Relaxed crystal structures

Zr2AlSb3 (P-4m2), relaxed in vdW-DF-cx:
{"group": "P-4m2", "cell": {"a": 3.917, "c": 8.692}, "sites": [["Zr", "2g", 0, 0.5, 0.2625], ["Al", "1a", 0, 0, 0], ["Sb", "1b", 0.5, 0.5, 0], ["Sb", "2g", 0, 0.5, 0.6174]]}

Al2SbAs (I-42d), relaxed in vdW-DF-cx:
{"group": "I-42d", "cell": {"a": 5.932, "c": 11.791}, "sites": [["Al", "8d", 0.2761, 0.25, 0.125], ["Sb", "4a", 0, 0, 0], ["As", "4b", 0, 0, 0.5]]}

CaInSb (Cmcm), relaxed in vdW-DF-cx:
{"group": "Cmcm", "cell": {"a": 4.228, "b": 17.438, "c": 4.938}, "sites": [["Ca", "4c", 0, 0.167, 0.25], ["In", "4c", 0, 0.9625, 0.25], ["Sb", "4c", 0, 0.3477, 0.25]]}

CaInSb (P4/nmm), relaxed in vdW-DF-cx:
{"group": "P4/nmm", "origin": 2, "cell": {"a": 4.384, "c": 9.401}, "sites": [["Ca", "2c", 0.25, 0.25, 0.6799], ["In", "2c", 0.25, 0.25, 0.0475], ["Sb", "2c", 0.25, 0.25, 0.3437]]}

CdZnSn2Sb4 (I-4), relaxed in vdW-DF-cx:
{"group": "I-4", "cell": {"a": 6.404, "c": 12.821}, "sites": [["Cd", "2a", 0, 0, 0], ["Zn", "2c", 0, 0.5, 0.25], ["Sn", "2b", 0, 0, 0.5], ["Sn", "2d", 0, 0.5, 0.75], ["Sb", "8g", 0.234, 0.2607, 0.1293]]}

BeSnSb2 (I-42d), relaxed in vdW-DF-cx:
{"group": "I-42d", "cell": {"a": 6.049, "c": 12.159}, "sites": [["Be", "4a", 0, 0, 0], ["Sn", "4b", 0, 0, 0.5], ["Sb", "8d", 0.1957, 0.25, 0.125]]}
